Relaxed surfaces of HfZr2Bi3 (Cmcm)

Miller indices refer to the conventional cell with roughly a = 3.9 Å, b = 11.0 Å, c = 14.4 Å. A slab's termination, or an adsorbate's site, needn't be the most stable one. Unless it was free, the lattice is the bulk crystal's, which may come from another functional.

A (001) slab (6 Bi, 2 Hf and 4 Zr atoms), relaxed in RPBE:
12
Lattice="3.8774 0 0 1.9387 5.4981 0 0 0 28.1235" pbc="T T F"
Bi 3.877 1.376 7.39
Zr 3.877 4.659 8.453
Hf 3.877 1.063 10.392
Bi 1.939 3.442 10.442
Zr 3.877 4.707 12.475
Bi 3.877 1.543 13.312
Bi 1.939 3.956 14.812
Zr 1.939 0.791 15.648
Bi 3.877 2.056 17.681
Hf 1.939 4.435 17.731
Zr 1.939 0.839 19.67
Bi 1.939 4.122 20.733

A (001) slab with H added as an adsorbate (12 Bi, 1 H, 4 Hf and 8 Zr atoms), relaxed in RPBE with the first 16 atoms held:
25
Lattice="1.9387 5.4981 0 -7.7548 0 0 0 0 28.1235" pbc="T T F"
Bi -3.877 1.376 6.14
Bi 0 1.376 6.14
Zr -3.877 4.659 7.203
Zr 0 4.659 7.203
Hf -3.877 1.063 9.142
Hf 0 1.063 9.142
Bi -5.816 3.442 9.192
Bi -1.939 3.442 9.192
Zr -3.877 4.707 11.225
Zr 0 4.707 11.225
Bi -3.877 1.543 12.062
Bi 0 1.543 12.062
Bi -5.816 3.956 13.562
Bi -1.939 3.956 13.562
Zr -5.816 0.791 14.398
Zr -1.939 0.791 14.398
Bi -3.88 2.114 16.302
Bi 0 1.998 16.521
Hf -5.897 4.411 16.502
Hf -1.877 4.435 16.491
Zr -2.144 0.919 18.447
Zr -5.61 0.925 18.455
H -3.879 1.549 19.256
Bi -1.933 3.994 19.481
Bi -5.761 4.226 19.491

A (001) slab with H added as an adsorbate (12 Bi, 1 H, 4 Hf and 8 Zr atoms), relaxed in RPBE with the first 16 atoms held:
25
Lattice="1.9387 5.4981 0 -7.7548 0 0 0 0 28.1235" pbc="T T F"
Bi -3.877 1.376 6.14
Bi 0 1.376 6.14
Zr -3.877 4.659 7.203
Zr 0 4.659 7.203
Hf -3.877 1.063 9.142
Hf 0 1.063 9.142
Bi -5.816 3.442 9.192
Bi -1.939 3.442 9.192
Zr -3.877 4.707 11.225
Zr 0 4.707 11.225
Bi -3.877 1.543 12.062
Bi 0 1.543 12.062
Bi -5.816 3.956 13.562
Bi -1.939 3.956 13.562
Zr -5.816 0.791 14.398
Zr -1.939 0.791 14.398
Bi -3.899 2.048 16.45
Bi 0.022 2.059 16.456
Hf -5.779 4.443 16.479
Hf -1.978 4.419 16.481
H -0.004 5.23 16.463
Zr -1.936 0.764 18.389
Zr -5.815 0.802 18.461
Bi -5.819 4.076 19.481
Bi -1.949 4.081 19.481
